Relaxed point defects in SbP3N6 (P-43m)

Each is one defect in a periodic cell, named by the atoms that it adds and removes. Nearby atoms may have rearranged, and its site needn't be the most stable one. Unless it was free, the lattice is the bulk crystal's, which may come from another functional.

One N vacancy (N47P24Sb8, charge +3), loosely relaxed in r2SCAN+rVV10:
79
Lattice="8.2822 8.2822 0 8.2822 0 -8.2822 0 8.2822 -8.2822" pbc="T T T"
Sb 9.774 9.777 -15.866
Sb 15.257 15.255 -15.222
N 7.143 7.143 -13.109
P 8.239 6.103 -12.431
P 6.102 8.239 -12.429
P 10.632 7.917 -12.308
P 7.92 10.629 -12.31
N 9.442 7.068 -11.698
N 7.069 9.442 -11.699
N 7.609 5.363 -11.197
N 5.367 7.609 -11.192
N 11.279 8.831 -11.249
N 8.833 11.275 -11.249
P 8.24 4.15 -10.412
P 4.151 8.24 -10.412
P 12.516 8.276 -10.372
P 8.276 12.512 -10.372
Sb 15.256 9.652 -9.675
Sb 9.65 15.253 -9.673
N 9.464 4.86 -9.492
Sb 9.651 6.949 -9.528
N 4.86 9.462 -9.488
N 13.146 9.477 -9.453
Sb 6.95 9.646 -9.527
N 9.477 13.144 -9.453
N 7.108 3.474 -9.402
N 3.473 7.108 -9.403
N 11.756 7.143 -9.428
N 7.143 11.753 -9.428
N 11.153 11.152 -8.944
N 5.503 5.503 -8.75
P 10.413 4.206 -8.315
P 12.482 6.183 -8.284
P 4.206 10.413 -8.313
P 12.4 10.422 -8.294
P 10.422 12.399 -8.293
P 6.183 12.48 -8.284
P 6.149 4.139 -8.227
P 4.139 6.15 -8.227
N 5.3 2.959 -7.652
N 2.959 5.301 -7.653
N 11.247 5.369 -7.706
N 5.368 11.247 -7.704
N 9.469 3.5 -7.168
N 3.497 9.47 -7.166
N 13.15 7.13 -7.103
N 11.727 9.438 -7.134
N 9.439 11.726 -7.133
N 7.13 13.147 -7.104
N 7.107 4.758 -7.008
Sb 6.846 6.846 -7.006
N 4.758 7.109 -7.01
Sb 9.631 9.629 -6.907
P 12.42 8.295 -6.151
P 8.295 12.42 -6.151
P 8.336 4.103 -6.149
P 4.103 8.336 -6.149
N 7.823 2.668 -5.523
N 2.668 7.821 -5.523
N 0.635 5.362 -5.355
N 11.192 7.67 -5.376
N 7.67 11.196 -5.372
N 5.356 0.636 -5.349
N 8.905 5.239 -5.251
N 5.238 8.906 -5.25
N 7.102 7.101 -4.881
N 9.482 9.482 -4.812
P 8.253 6.152 -4.135
P 6.152 8.252 -4.136
P 10.414 8.28 -4.145
P 8.28 10.414 -4.144
N 9.428 7.12 -3.473
N 7.119 9.428 -3.474
N 2.885 0.56 -2.861
N 0.558 2.88 -2.855
N 7.624 5.433 -2.863
N 5.436 7.622 -2.863
N 2.798 2.798 -0.568
N 5.412 5.411 -0.644

One N vacancy (N47P24Sb8, charge -3), loosely relaxed in r2SCAN+rVV10:
79
Lattice="8.2822 8.2822 0 8.2822 0 -8.2822 0 8.2822 -8.2822" pbc="T T T"
Sb 9.545 9.53 -15.691
Sb 15.218 15.234 -15.235
N 7.096 7.082 -13.139
P 8.28 6.145 -12.45
P 6.162 8.271 -12.43
P 10.233 8.464 -12.35
P 8.446 10.248 -12.329
N 9.387 7.149 -11.76
N 7.168 9.37 -11.709
N 7.658 5.341 -11.241
N 5.335 7.625 -11.24
N 11.048 8.923 -11.055
N 8.972 11.101 -11.093
P 8.296 4.144 -10.429
P 4.146 8.25 -10.419
P 12.382 8.309 -10.423
P 8.337 12.393 -10.413
Sb 9.665 6.972 -9.632
Sb 9.634 15.323 -9.638
N 7.117 3.486 -9.471
N 9.476 4.848 -9.503
N 11.759 7.109 -9.455
N 4.865 9.444 -9.49
N 13.092 9.466 -9.508
Sb 6.978 9.629 -9.514
Sb 15.222 9.673 -9.522
N 7.127 11.731 -9.453
N 3.474 7.088 -9.422
N 9.46 13.101 -9.438
N 11.328 11.31 -8.861
N 5.331 5.311 -8.73
P 10.451 4.153 -8.349
P 12.438 6.161 -8.278
P 4.163 10.445 -8.345
P 12.441 10.37 -8.254
P 6.168 12.427 -8.283
P 10.405 12.418 -8.254
P 6.211 4.105 -8.187
P 4.11 6.144 -8.181
N 5.508 2.759 -7.7
N 11.184 5.399 -7.686
N 5.406 11.179 -7.684
N 2.824 5.418 -7.596
N 9.522 3.397 -7.218
N 3.42 9.514 -7.204
N 13.123 7.097 -7.097
N 11.783 9.423 -7.144
N 9.383 11.677 -7.13
N 7.098 13.112 -7.092
N 7.162 4.683 -7.026
N 4.753 7.173 -7.021
Sb 6.899 7.237 -6.952
Sb 9.155 9.531 -6.986
P 8.382 4.043 -6.167
P 12.427 8.328 -6.174
P 4.064 8.425 -6.128
P 8.272 12.415 -6.137
N 5.406 0.623 -5.381
N 8.971 5.289 -5.357
N 0.64 5.371 -5.392
N 7.958 2.754 -5.318
N 11.264 7.661 -5.323
N 2.813 7.943 -5.291
N 5.333 8.989 -5.349
N 7.627 11.249 -5.285
N 7.105 7.124 -4.847
N 9.41 9.435 -4.847
P 8.295 6.102 -4.189
P 10.406 8.274 -4.165
P 6.125 8.309 -4.145
P 8.269 10.402 -4.108
N 9.437 7.1 -3.483
N 7.1 9.441 -3.407
N 7.683 5.29 -2.969
N 5.257 7.659 -3
N 2.862 0.567 -2.867
N 0.639 2.898 -2.899
N 3.068 3.052 -0.761
N 5.389 5.377 -0.616

One N vacancy (N47P24Sb8, charge +1), loosely relaxed in r2SCAN+rVV10:
79
Lattice="8.2822 8.2822 0 8.2822 0 -8.2822 0 8.2822 -8.2822" pbc="T T T"
Sb 9.596 9.599 -15.329
Sb 15.228 15.225 -15.249
N 10.708 8.411 -13.765
N 8.408 10.707 -13.764
N 7.192 7.193 -13.153
P 8.3 6.164 -12.439
P 6.164 8.3 -12.436
P 10.165 8.517 -12.229
P 8.514 10.167 -12.226
N 9.448 7.125 -11.681
N 7.124 9.448 -11.679
N 7.604 5.324 -11.295
N 5.329 7.601 -11.289
N 11.189 8.988 -11.151
N 8.986 11.189 -11.148
P 8.195 4.156 -10.428
P 4.157 8.197 -10.43
P 12.441 8.326 -10.426
P 8.323 12.44 -10.424
Sb 15.31 9.68 -9.709
Sb 9.68 15.295 -9.715
N 9.425 4.84 -9.551
Sb 9.684 6.919 -9.502
N 11.762 7.173 -9.459
N 4.843 9.424 -9.549
N 13.162 9.478 -9.473
Sb 6.925 9.673 -9.502
N 7.171 11.755 -9.459
N 9.477 13.157 -9.471
N 7.029 3.514 -9.421
N 3.513 7.031 -9.423
N 11.196 11.194 -8.926
N 5.52 5.522 -8.474
P 10.458 4.182 -8.429
P 4.183 10.456 -8.429
P 12.431 6.195 -8.301
P 12.415 10.4 -8.307
P 6.196 12.431 -8.301
P 10.401 12.411 -8.305
P 6.18 4.08 -8.124
P 4.078 6.181 -8.125
N 11.084 5.504 -7.791
N 5.504 11.085 -7.792
N 5.31 2.901 -7.601
N 2.899 5.31 -7.601
N 9.573 3.43 -7.275
N 3.428 9.574 -7.275
N 13.124 7.11 -7.097
N 11.717 9.42 -7.149
N 9.421 11.714 -7.146
N 7.111 13.121 -7.097
Sb 6.762 6.761 -7.011
N 7.181 4.609 -6.916
N 4.61 7.181 -6.917
Sb 9.624 9.62 -6.918
P 8.51 3.982 -6.146
P 12.437 8.301 -6.147
P 3.983 8.511 -6.148
P 8.302 12.438 -6.146
N 5.39 0.656 -5.383
N 0.657 5.396 -5.389
N 11.217 7.681 -5.352
N 7.68 11.223 -5.345
N 8.969 5.172 -5.247
N 5.174 8.97 -5.248
N 7.043 7.043 -4.9
N 9.482 9.484 -4.81
P 8.229 6.087 -4.178
P 6.086 8.229 -4.179
P 10.38 8.248 -4.148
P 8.245 10.377 -4.148
N 9.372 7.094 -3.518
N 7.092 9.369 -3.516
N 7.623 5.329 -2.933
N 5.325 7.62 -2.937
N 2.799 0.453 -2.798
N 0.44 2.787 -2.787
N 3.095 3.094 -0.809
N 5.341 5.341 -0.591

One N vacancy (N47P24Sb8, charge -1), relaxed in r2SCAN+rVV10:
79
Lattice="8.2822 8.2822 0 8.2822 0 -8.2822 0 8.2822 -8.2822" pbc="T T T"
Sb 9.664 9.666 -15.265
Sb 15.223 15.218 -15.174
N 9.41 9.412 -13.152
N 7.031 7.031 -13.055
P 8.235 6.099 -12.386
P 6.1 8.237 -12.385
P 10.378 8.262 -12.437
P 8.261 10.381 -12.437
N 9.413 7.088 -11.751
N 7.088 9.416 -11.751
N 11.102 8.879 -11.169
N 8.879 11.103 -11.168
N 7.677 5.342 -11.109
N 5.349 7.679 -11.104
P 8.393 4.078 -10.436
P 12.37 8.263 -10.442
P 4.08 8.39 -10.435
P 8.263 12.371 -10.442
Sb 9.598 6.922 -9.652
Sb 6.921 9.596 -9.651
N 9.544 4.822 -9.481
N 11.704 7.085 -9.468
N 13.042 9.432 -9.501
N 4.82 9.54 -9.477
N 7.085 11.703 -9.469
N 9.431 13.044 -9.498
N 7.39 3.299 -9.405
N 3.303 7.383 -9.406
Sb 15.155 9.555 -9.437
Sb 9.556 15.157 -9.44
N 11.455 11.456 -8.788
P 6.243 4.087 -8.401
P 4.09 6.245 -8.39
P 10.434 4.149 -8.255
P 12.43 6.148 -8.305
P 4.147 10.434 -8.255
P 12.512 10.414 -8.275
P 6.148 12.429 -8.306
P 10.415 12.513 -8.273
N 5.692 2.613 -7.802
N 2.614 5.691 -7.798
N 11.242 5.352 -7.637
N 5.351 11.241 -7.638
N 13.119 7.139 -7.152
N 7.139 13.116 -7.153
N 9.474 3.48 -7.069
N 7.124 4.816 -7.113
N 4.817 7.135 -7.108
N 3.476 9.477 -7.068
N 11.748 9.497 -7.111
N 9.498 11.747 -7.111
Sb 6.921 6.919 -6.88
Sb 9.618 9.617 -6.925
P 12.393 8.274 -6.166
P 8.274 12.392 -6.166
P 8.288 4.171 -6.122
P 4.168 8.296 -6.117
N 11.124 7.656 -5.451
N 8.909 5.418 -5.37
N 5.406 8.924 -5.357
N 7.658 11.123 -5.449
N 5.325 0.563 -5.334
N 7.666 2.945 -5.339
N 0.56 5.33 -5.339
N 2.94 7.668 -5.341
N 9.383 9.382 -4.871
N 7.124 7.131 -4.787
P 10.394 8.263 -4.162
P 8.266 10.394 -4.161
P 8.307 6.167 -4.108
P 6.163 8.314 -4.105
N 9.471 7.116 -3.393
N 7.118 9.473 -3.391
N 2.983 0.732 -3.087
N 0.739 2.98 -3.086
N 7.655 5.304 -2.956
N 5.304 7.655 -2.953
N 2.872 2.873 -0.572
N 5.38 5.379 -0.648

One N vacancy (N47P24Sb8, charge +2, atomic moments summing to 0.5 μB), loosely relaxed in r2SCAN+rVV10:
79
Lattice="8.2822 8.2822 0 8.2822 0 -8.2822 0 8.2822 -8.2822" pbc="T T T"
Sb 15.25 15.245 -15.172
Sb 9.608 9.607 -15.147
N 7.166 7.166 -13.075
P 8.278 6.121 -12.421
P 6.12 8.276 -12.418
P 10.658 7.88 -12.282
P 7.882 10.655 -12.285
N 9.461 7.058 -11.671
N 7.06 9.46 -11.672
N 7.617 5.303 -11.261
N 5.309 7.614 -11.253
N 11.327 8.851 -11.286
N 8.853 11.317 -11.284
P 8.232 4.114 -10.44
P 4.115 8.233 -10.442
P 12.541 8.301 -10.388
P 8.303 12.535 -10.391
Sb 15.314 9.639 -9.687
Sb 9.633 15.305 -9.684
N 7.07 3.453 -9.457
N 9.403 4.79 -9.481
N 3.448 7.074 -9.458
N 4.791 9.403 -9.48
N 13.174 9.498 -9.461
N 9.501 13.168 -9.465
N 11.8 7.167 -9.444
N 7.168 11.798 -9.447
Sb 9.709 6.859 -9.327
Sb 6.862 9.705 -9.33
N 11.137 11.134 -8.932
N 5.5 5.503 -8.835
P 6.148 4.156 -8.282
P 10.384 4.157 -8.311
P 4.152 6.151 -8.283
P 12.412 6.178 -8.266
P 4.158 10.385 -8.312
P 12.42 10.432 -8.305
P 6.179 12.41 -8.268
P 10.433 12.416 -8.306
N 10.979 5.576 -7.792
N 5.577 10.978 -7.794
N 5.289 3.006 -7.658
N 3.002 5.29 -7.66
N 9.473 3.425 -7.136
N 7.145 4.794 -7.098
N 4.789 7.144 -7.095
N 13.13 7.081 -7.089
N 11.76 9.437 -7.14
N 3.426 9.476 -7.135
N 9.438 11.757 -7.14
N 7.081 13.127 -7.091
Sb 6.886 6.888 -7.04
Sb 9.659 9.655 -6.971
P 8.32 4.125 -6.173
P 4.122 8.322 -6.172
P 12.446 8.292 -6.155
P 8.293 12.446 -6.155
N 7.672 2.793 -5.473
N 2.783 7.682 -5.476
N 5.414 0.626 -5.401
N 0.624 5.422 -5.411
N 11.225 7.681 -5.366
N 7.681 11.233 -5.357
N 8.905 5.276 -5.298
N 5.272 8.902 -5.293
N 7.098 7.098 -4.902
N 9.483 9.484 -4.861
P 8.259 6.164 -4.158
P 6.163 8.255 -4.156
P 10.411 8.295 -4.165
P 8.293 10.408 -4.163
N 9.428 7.134 -3.503
N 7.132 9.425 -3.504
N 2.85 0.585 -2.871
N 0.576 2.837 -2.858
N 7.637 5.458 -2.876
N 5.46 7.631 -2.874
N 3.07 3.07 -0.591
N 5.22 5.219 -0.558

One Sb vacancy (N48P24Sb7, charge -3), loosely relaxed in r2SCAN+rVV10:
79
Lattice="8.2822 8.2822 0 8.2822 0 -8.2822 0 8.2822 -8.2822" pbc="T T T"
Sb 15.246 15.245 -15.186
N 7.109 7.112 -13.098
N 9.36 9.361 -13.082
P 10.374 8.33 -12.455
P 8.329 10.375 -12.454
P 8.298 6.153 -12.416
P 6.151 8.3 -12.413
N 9.476 7.061 -11.722
N 7.06 9.477 -11.721
N 7.638 5.321 -11.244
N 5.324 7.637 -11.24
N 11.127 8.898 -11.134
N 8.897 11.127 -11.134
P 8.298 4.149 -10.414
P 4.149 8.299 -10.414
P 12.398 8.295 -10.435
P 8.293 12.399 -10.436
Sb 9.664 6.936 -9.623
Sb 6.935 9.664 -9.622
Sb 15.241 9.658 -9.601
Sb 9.659 15.239 -9.604
N 7.108 3.466 -9.458
N 9.478 4.839 -9.506
N 3.465 7.108 -9.46
N 11.76 7.114 -9.455
N 4.838 9.476 -9.503
N 13.116 9.458 -9.464
N 7.112 11.76 -9.455
N 9.457 13.116 -9.464
N 5.315 5.316 -8.925
N 11.205 11.207 -8.887
P 6.152 4.147 -8.268
P 12.398 6.136 -8.273
P 4.146 6.153 -8.269
P 12.434 10.411 -8.292
P 6.133 12.399 -8.274
P 10.41 12.435 -8.292
P 10.376 4.113 -8.235
P 4.111 10.377 -8.235
N 5.393 2.881 -7.675
N 2.88 5.395 -7.675
N 11.121 5.441 -7.671
N 5.439 11.123 -7.671
N 9.368 3.484 -7.198
N 3.482 9.37 -7.198
N 7.06 4.84 -7.09
N 4.84 7.064 -7.092
N 13.121 7.108 -7.111
N 11.731 9.445 -7.122
N 9.444 11.732 -7.122
N 7.105 13.121 -7.111
Sb 6.936 6.936 -6.902
Sb 9.617 9.617 -6.945
P 8.331 4.111 -6.189
P 4.109 8.333 -6.189
P 12.432 8.278 -6.154
P 8.275 12.435 -6.155
N 5.381 0.615 -5.388
N 0.61 5.391 -5.396
N 8.894 5.435 -5.439
N 11.198 7.683 -5.367
N 5.431 8.897 -5.438
N 7.681 11.204 -5.363
N 7.658 3.041 -5.241
N 3.04 7.658 -5.242
N 7.113 7.115 -4.808
N 9.444 9.446 -4.833
P 8.294 6.135 -4.167
P 6.133 8.295 -4.167
P 10.412 8.277 -4.133
P 8.275 10.412 -4.131
N 9.456 7.107 -3.447
N 7.105 9.457 -3.446
N 2.893 0.616 -2.9
N 0.613 2.888 -2.895
N 7.69 5.349 -2.936
N 5.348 7.691 -2.936
N 3.048 3.049 -0.625
N 5.341 5.343 -0.595

One Sb vacancy (N48P24Sb7, charge -2, atomic moments summing to 0.7 μB), loosely relaxed in r2SCAN+rVV10:
79
Lattice="8.2822 8.2822 0 8.2822 0 -8.2822 0 8.2822 -8.2822" pbc="T T T"
Sb 15.238 15.238 -15.18
N 7.108 7.111 -13.097
N 9.353 9.356 -13.104
P 8.328 10.362 -12.452
P 8.294 6.154 -12.417
P 6.149 8.296 -12.414
P 10.353 8.336 -12.448
N 9.476 7.069 -11.721
N 7.068 9.474 -11.722
N 7.645 5.333 -11.233
N 5.335 7.642 -11.229
N 11.167 8.912 -11.178
N 8.91 11.15 -11.166
P 8.296 4.146 -10.418
P 4.147 8.296 -10.417
P 12.41 8.292 -10.427
P 8.291 12.404 -10.433
Sb 9.649 6.912 -9.616
Sb 6.92 9.651 -9.62
Sb 15.243 9.671 -9.594
Sb 9.665 15.238 -9.601
N 7.109 3.47 -9.456
N 9.475 4.832 -9.5
N 3.467 7.111 -9.457
N 11.747 7.12 -9.459
N 4.833 9.472 -9.496
N 13.118 9.457 -9.463
N 7.116 11.748 -9.459
N 9.455 13.115 -9.464
N 5.325 5.327 -8.912
N 11.21 11.21 -8.887
P 6.151 4.144 -8.268
P 12.404 6.138 -8.281
P 4.143 6.155 -8.269
P 12.433 10.41 -8.289
P 6.135 12.404 -8.282
P 10.409 12.434 -8.29
P 10.38 4.112 -8.242
P 4.11 10.382 -8.245
N 5.399 2.877 -7.674
N 2.876 5.4 -7.675
N 11.131 5.43 -7.683
N 5.425 11.134 -7.678
N 9.381 3.49 -7.187
N 3.484 9.383 -7.189
N 7.067 4.835 -7.088
N 4.838 7.074 -7.09
N 13.119 7.11 -7.118
N 11.729 9.444 -7.122
N 9.444 11.731 -7.121
N 7.107 13.119 -7.118
Sb 6.934 6.92 -6.912
Sb 9.62 9.62 -6.939
P 8.337 4.12 -6.196
P 4.122 8.343 -6.204
P 12.429 8.275 -6.155
P 8.274 12.432 -6.156
N 5.379 0.613 -5.386
N 0.609 5.39 -5.395
N 8.891 5.416 -5.414
N 11.195 7.676 -5.369
N 5.397 8.899 -5.394
N 7.676 11.202 -5.363
N 7.657 3.041 -5.245
N 3.046 7.667 -5.238
N 7.117 7.121 -4.815
N 9.441 9.443 -4.833
P 8.291 6.143 -4.154
P 6.145 8.291 -4.148
P 10.411 8.277 -4.134
P 8.276 10.412 -4.132
N 9.453 7.109 -3.442
N 7.107 9.455 -3.439
N 2.894 0.615 -2.903
N 0.613 2.888 -2.896
N 7.68 5.348 -2.937
N 5.349 7.677 -2.934
N 3.029 3.031 -0.64
N 5.346 5.348 -0.607

One P vacancy (N48P23Sb8, charge -5), loosely relaxed in r2SCAN+rVV10:
79
Lattice="8.2822 8.2822 0 8.2822 0 -8.2822 0 8.2822 -8.2822" pbc="T T T"
Sb 9.848 10.153 -16.171
Sb 15.421 15.207 -15.207
N 7.065 7.136 -13.164
N 9.342 9.425 -13.118
P 8.284 6.191 -12.431
P 6.128 8.277 -12.427
P 10.265 8.278 -12.429
P 8.284 10.363 -12.418
N 9.346 7.128 -11.73
N 7.061 9.421 -11.695
N 7.531 5.172 -11.487
N 5.332 7.522 -11.284
N 11.174 8.948 -11.277
N 8.837 11.066 -11.039
P 8.264 4.206 -10.453
P 12.342 8.316 -10.462
P 4.233 8.222 -10.398
P 8.268 12.406 -10.4
Sb 7.167 9.646 -9.653
Sb 15.198 9.648 -9.673
N 9.359 4.802 -9.553
Sb 9.649 15.275 -9.625
N 7.032 3.46 -9.502
N 13.073 9.531 -9.537
N 7.072 11.769 -9.454
N 3.474 7.093 -9.42
N 11.793 7.191 -9.442
N 5.049 9.288 -9.431
N 9.439 13.129 -9.449
N 5.334 5.346 -8.893
N 11.186 11.227 -8.922
Sb 9.835 6.479 -8.754
P 6.144 4.124 -8.283
P 4.219 10.289 -8.334
P 12.413 10.424 -8.334
P 6.096 12.417 -8.275
P 10.394 12.429 -8.289
P 4.141 6.136 -8.227
P 12.468 6.269 -8.238
N 5.344 2.9 -7.665
N 2.882 5.366 -7.654
N 5.4 11.143 -7.678
N 11.22 5.683 -7.525
N 3.498 9.352 -7.165
N 7.051 4.785 -7.077
N 13.307 7.267 -7.139
N 11.734 9.463 -7.147
N 9.436 11.723 -7.133
N 7.073 13.087 -7.103
N 4.812 7.03 -7.025
N 9.445 3.484 -6.931
Sb 6.946 6.869 -6.881
Sb 9.628 9.582 -6.908
P 12.495 8.335 -6.166
P 8.276 12.444 -6.167
P 8.29 4.074 -6.105
P 4.057 8.251 -6.116
N 0.572 5.485 -5.513
N 8.808 5.484 -5.461
N 11.237 7.721 -5.397
N 5.328 8.893 -5.377
N 7.73 11.201 -5.361
N 5.322 0.744 -5.286
N 2.89 7.612 -5.301
N 7.546 3.114 -5.075
N 7.084 7.136 -4.786
N 9.496 9.46 -4.792
P 8.278 6.172 -4.159
P 6.095 8.299 -4.146
P 10.48 8.283 -4.131
P 8.292 10.411 -4.115
N 9.486 7.112 -3.467
N 7.085 9.458 -3.493
N 2.969 0.558 -2.873
N 7.714 5.353 -2.936
N 5.354 7.698 -2.898
N 0.562 2.836 -2.837
N 3.003 2.652 -0.77
N 5.36 5.387 -0.582

One P vacancy (N48P23Sb8, charge -4, atomic moments summing to 0.7 μB), loosely relaxed in r2SCAN+rVV10:
79
Lattice="8.2822 8.2822 0 8.2822 0 -8.2822 0 8.2822 -8.2822" pbc="T T T"
Sb 15.266 15.235 -15.213
N 7.128 7.142 -13.158
N 9.356 9.361 -13.076
P 6.163 8.3 -12.453
P 8.295 6.175 -12.397
P 10.306 8.24 -12.434
P 8.339 10.348 -12.418
N 9.406 7.065 -11.676
N 7.058 9.466 -11.709
N 5.303 7.558 -11.355
N 7.478 5.299 -11.345
N 11.204 8.899 -11.264
N 8.882 11.14 -11.106
P 8.111 4.138 -10.503
P 4.241 8.209 -10.403
P 12.343 8.286 -10.415
P 8.283 12.433 -10.422
Sb 15.095 9.477 -9.69
N 6.92 3.349 -9.588
Sb 7.102 9.671 -9.624
Sb 9.741 15.316 -9.558
N 11.786 7.074 -9.493
N 7.109 11.792 -9.457
N 9.455 13.165 -9.471
N 9.225 4.597 -9.444
N 3.542 7.042 -9.444
N 5.047 9.265 -9.447
N 13.017 9.461 -9.424
Sb 9.762 6.514 -9.042
N 5.363 5.299 -8.878
N 11.179 11.216 -8.903
Sb 9.823 2.772 -8.517
P 6.136 4.049 -8.298
P 4.306 10.25 -8.256
P 12.372 10.406 -8.257
P 10.402 12.452 -8.308
P 4.19 6.117 -8.216
P 12.352 6.167 -8.21
P 6.137 12.353 -8.227
N 2.895 5.381 -7.665
N 5.319 2.878 -7.611
N 10.973 5.714 -7.6
N 5.624 10.968 -7.646
N 3.508 9.297 -7.253
N 7.146 4.713 -7.162
N 9.443 11.751 -7.151
N 13.162 7.156 -7.098
N 11.672 9.44 -7.083
N 7.095 13.105 -7.08
N 4.859 7.006 -7.012
Sb 6.998 6.81 -6.864
Sb 9.55 9.644 -6.908
N 9.722 3.601 -6.689
P 4.044 8.262 -6.159
P 8.288 12.429 -6.159
P 8.337 4.136 -6.085
P 12.449 8.302 -6.125
N 8.714 5.586 -5.477
N 7.735 11.096 -5.485
N 5.397 0.693 -5.393
N 0.608 5.347 -5.36
N 2.908 7.579 -5.313
N 11.286 7.67 -5.257
N 5.25 8.928 -5.323
N 7.645 3.047 -5.192
N 7.038 7.18 -4.771
N 9.497 9.433 -4.792
P 8.282 10.396 -4.177
P 8.219 6.228 -4.118
P 10.452 8.274 -4.073
P 6.073 8.351 -4.143
N 7.083 9.502 -3.502
N 9.429 7.135 -3.408
N 0.578 2.952 -2.998
N 7.65 5.348 -2.953
N 2.901 0.555 -2.772
N 5.456 7.791 -2.782
N 3.393 2.99 -0.734
N 5.249 5.254 -0.463

One interstitial N atom (N49P24Sb8, charge +1), loosely relaxed in r2SCAN+rVV10:
81
Lattice="8.2822 8.2822 0 8.2822 0 -8.2822 0 8.2822 -8.2822" pbc="T T T"
Sb 9.755 9.753 -16.01
Sb 15.277 15.274 -15.141
N 8.866 8.871 -14.236
N 9.259 9.259 -13.1
N 7.104 7.104 -13.039
P 8.276 6.12 -12.388
P 10.49 8.164 -12.366
P 6.12 8.277 -12.388
P 8.166 10.488 -12.362
N 9.475 7.057 -11.697
N 7.057 9.475 -11.696
N 7.657 5.354 -11.161
N 5.357 7.657 -11.159
N 11.16 8.913 -11.158
N 8.914 11.153 -11.15
P 8.291 4.137 -10.384
P 4.138 8.292 -10.384
P 12.425 8.309 -10.397
P 8.31 12.423 -10.396
Sb 9.635 6.964 -9.583
Sb 6.966 9.634 -9.583
Sb 15.189 9.626 -9.642
Sb 9.631 15.186 -9.644
N 7.136 3.448 -9.411
N 9.486 4.852 -9.446
N 3.45 7.136 -9.411
N 11.744 7.129 -9.437
N 4.854 9.486 -9.445
N 13.1 9.479 -9.445
N 7.128 11.743 -9.437
N 9.479 13.099 -9.443
N 5.36 5.359 -8.915
N 11.187 11.187 -8.873
P 6.144 4.149 -8.27
P 4.15 6.144 -8.269
P 12.47 6.181 -8.278
P 12.425 10.427 -8.256
P 10.428 12.425 -8.255
P 6.181 12.469 -8.278
P 10.41 4.214 -8.234
P 4.215 10.409 -8.233
N 5.374 2.918 -7.648
N 2.92 5.374 -7.647
N 11.252 5.386 -7.642
N 5.387 11.251 -7.641
N 9.428 3.478 -7.119
N 7.097 4.849 -7.1
N 4.852 7.099 -7.102
N 13.149 7.135 -7.106
N 3.479 9.428 -7.118
N 11.746 9.452 -7.093
N 9.452 11.745 -7.092
N 7.134 13.148 -7.106
Sb 6.956 6.952 -6.917
Sb 9.649 9.648 -6.918
P 8.265 4.166 -6.138
P 4.166 8.265 -6.138
P 12.438 8.287 -6.134
P 8.286 12.438 -6.135
N 0.614 5.385 -5.352
N 8.913 5.404 -5.397
N 5.398 8.916 -5.39
N 5.383 0.617 -5.348
N 7.621 3.009 -5.287
N 3.006 7.617 -5.293
N 11.219 7.673 -5.342
N 7.671 11.22 -5.34
N 7.115 7.116 -4.812
N 9.473 9.473 -4.814
P 8.302 6.159 -4.145
P 6.159 8.302 -4.144
P 10.431 8.299 -4.126
P 8.298 10.431 -4.126
N 9.466 7.122 -3.453
N 7.122 9.466 -3.452
N 2.907 0.633 -2.874
N 0.632 2.904 -2.872
N 7.709 5.359 -2.914
N 5.365 7.708 -2.91
N 5.38 5.38 -0.645
N 2.869 2.868 -0.515

One interstitial N atom (N49P24Sb8, charge +3), loosely relaxed in r2SCAN+rVV10:
81
Lattice="8.2822 8.2822 0 8.2822 0 -8.2822 0 8.2822 -8.2822" pbc="T T T"
Sb 9.802 9.823 -16.232
Sb 15.259 15.281 -15.131
N 9.101 8.785 -14.047
N 9.111 9.525 -13.194
N 7.166 7.176 -13.012
P 8.272 6.105 -12.386
P 6.111 8.293 -12.386
P 10.811 7.7 -12.27
P 7.878 10.726 -12.311
N 9.543 6.97 -11.657
N 6.999 9.546 -11.679
N 11.333 8.789 -11.299
N 7.632 5.328 -11.19
N 5.341 7.68 -11.17
N 8.824 11.308 -11.234
P 8.27 4.126 -10.395
P 4.122 8.311 -10.393
P 8.27 12.528 -10.362
P 12.535 8.298 -10.349
Sb 15.212 9.622 -9.693
Sb 9.617 15.22 -9.678
Sb 9.671 6.93 -9.459
Sb 6.94 9.677 -9.518
N 7.126 3.442 -9.417
N 9.455 4.845 -9.443
N 3.437 7.157 -9.423
N 11.776 7.159 -9.413
N 4.844 9.497 -9.438
N 13.125 9.517 -9.438
N 7.122 11.784 -9.414
N 9.477 13.143 -9.435
N 5.393 5.41 -8.987
N 11.126 11.146 -8.876
P 6.125 4.182 -8.318
P 4.167 6.148 -8.324
P 12.418 10.459 -8.257
P 10.432 12.438 -8.266
P 10.368 4.258 -8.205
P 12.438 6.191 -8.237
P 4.245 10.4 -8.199
P 6.164 12.455 -8.234
N 2.977 5.351 -7.669
N 5.32 3.007 -7.647
N 11.105 5.519 -7.645
N 5.461 11.165 -7.601
N 7.107 4.901 -7.161
N 4.881 7.122 -7.155
N 9.395 3.466 -7.114
N 13.154 7.125 -7.087
N 3.443 9.41 -7.127
N 11.765 9.462 -7.099
N 9.446 11.781 -7.101
N 7.113 13.178 -7.097
Sb 6.968 6.981 -6.961
Sb 9.67 9.688 -6.955
P 8.221 4.206 -6.174
P 4.166 8.236 -6.184
P 12.454 8.31 -6.133
P 8.29 12.471 -6.142
N 5.44 0.623 -5.389
N 7.454 3.033 -5.384
N 0.611 5.449 -5.391
N 2.94 7.472 -5.442
N 8.882 5.365 -5.348
N 11.258 7.7 -5.315
N 5.287 8.885 -5.306
N 7.679 11.274 -5.325
N 7.113 7.139 -4.852
N 9.483 9.502 -4.844
P 8.287 6.198 -4.138
P 6.174 8.301 -4.132
P 10.436 8.339 -4.134
P 8.313 10.451 -4.143
N 9.462 7.161 -3.474
N 7.129 9.487 -3.489
N 2.884 0.673 -2.857
N 0.637 2.882 -2.849
N 7.677 5.488 -2.85
N 5.506 7.693 -2.813
N 5.26 5.283 -0.592
N 2.909 2.931 -0.467
